Relaxed structures from a DFT study of the 180° domain wall on (100) in tetragonal BaTiO3

They can include metastable forms and reference structures, such as a clean host or a free molecule. Learned potentials proposed many of the starting structures, and made any amorphous part.

The unit cell (1 Ba, 3 O and 1 Ti atoms), relaxed in r2SCAN+rVV10:
5
Lattice="3.9474 0 0 0 3.9474 0 0 0 4.0925" pbc="T T T"
O 1.974 0 1.945
O 0 1.974 1.945
Ti 1.974 1.974 2.1
O 1.974 1.974 3.932
Ba 0 0 4.074

The unit cell (1 Ba, 3 O and 1 Ti atoms), relaxed in r2SCAN:
5
Lattice="3.9521 0 0 0 3.9521 0 0 0 4.1452" pbc="T T T"
O 1.976 0 1.965
O 0 1.976 1.965
Ti 1.976 1.976 2.145
O 1.976 1.976 3.961
Ba 0 0 4.14

The unit cell (1 Ba, 3 O and 1 Ti atoms), relaxed in PBEsol:
5
Lattice="3.9356 0 0 0 3.9356 0 0 0 4.0721" pbc="T T T"
O 1.968 0 1.933
O 0 1.968 1.933
Ti 1.968 1.968 2.085
O 1.968 1.968 3.92
Ba 0 0 4.056
